Relaxed crystal structures

Nb8V (I4/mmm), relaxed in r2SCAN:
{"group": "I4/mmm", "cell": {"a": 3.291, "c": 29.316}, "sites": [["V", "2a", 0, 0, 0], ["Nb", "4e", 0, 0, 0.4473], ["Nb", "4e", 0, 0, 0.1087], ["Nb", "4e", 0, 0, 0.3351], ["Nb", "4e", 0, 0, 0.2218]]}

Nb5Bi (P42/mmc), relaxed in r2SCAN:
{"group": "P4_2/mmc", "cell": {"a": 5.344, "c": 15.964}, "sites": [["Nb", "2c", 0, 0.5, 0], ["Bi", "4i", 0, 0.5, 0.3329], ["Nb", "2e", 0, 0, 0.25], ["Nb", "4g", 0, 0, 0.0787], ["Nb", "4k", 0.2583, 0.5, 0.5], ["Nb", "8p", 0.5, 0.2434, 0.3378]]}

Nb2CuAl3 (P4332), relaxed in r2SCAN:
{"group": "P4_332", "cell": {"a": 7.124}, "sites": [["Nb", "8c", 0.4939, 0.4939, 0.4939], ["Cu", "4a", 0.125, 0.125, 0.125], ["Al", "12d", 0.125, 0.638, 0.612]]}
